Relaxed crystal structures

Lu2TiO5 (Ama2), relaxed in r2SCAN:
{"group": "Ama2", "cell": {"a": 10.303, "b": 10.738, "c": 4.024}, "sites": [["Lu", "8c", 0.0686, 0.1429, 0], ["Ti", "4b", 0.25, 0.8276, 0.032], ["O", "4b", 0.25, 0.2736, 0.9916], ["O", "8c", 0.6224, 0.05, 0.0095], ["O", "8c", 0.5908, 0.2924, -0.0011]]}
